Relaxed structures: ZrS2 on HfS2

In the stack, the two sheets are strained by up to about 3% to share a cell.

The stack (Hf7S28Zr7), relaxed in r2SCAN+rVV10:
42
Lattice="9.6666 0 0 -4.8333 8.3715 0 0 0 23.0591" pbc="T T F"
S 4.144 0.797 7.011
S 0.689 1.995 7.011
S 6.905 3.19 7.011
S 3.451 4.384 7.011
S 0 5.581 7.011
S -3.451 6.777 7.012
S 2.761 7.972 7.012
Hf 0 0 8.437
Hf 6.214 1.196 8.438
Hf 2.762 2.392 8.438
Hf -0.69 3.588 8.439
Hf 5.523 4.783 8.438
Hf 2.071 5.98 8.439
Hf -1.381 7.175 8.438
S 2.07 0.402 9.858
S 8.282 1.593 9.864
S 4.834 2.791 9.867
S 1.381 3.987 9.867
S -2.069 5.183 9.864
S 4.145 6.375 9.858
S 0.689 7.574 9.867
S 5.834 0.968 13.161
S -0.377 2.165 13.166
S 3.072 3.359 13.162
S 6.52 4.553 13.165
S 0.311 5.751 13.161
S 3.76 6.949 13.172
S -2.451 8.139 13.171
Zr 0.312 0.171 14.617
Zr 3.763 1.366 14.617
Zr 7.215 2.562 14.617
Zr 1.001 3.758 14.617
Zr 4.453 4.953 14.617
Zr -1.76 6.149 14.617
Zr 1.691 7.346 14.617
S 7.903 0.57 16.07
S 1.691 1.766 16.069
S 5.144 2.961 16.071
S -1.07 4.156 16.07
S 2.38 5.352 16.07
S 5.834 6.547 16.069
S -0.38 7.744 16.07
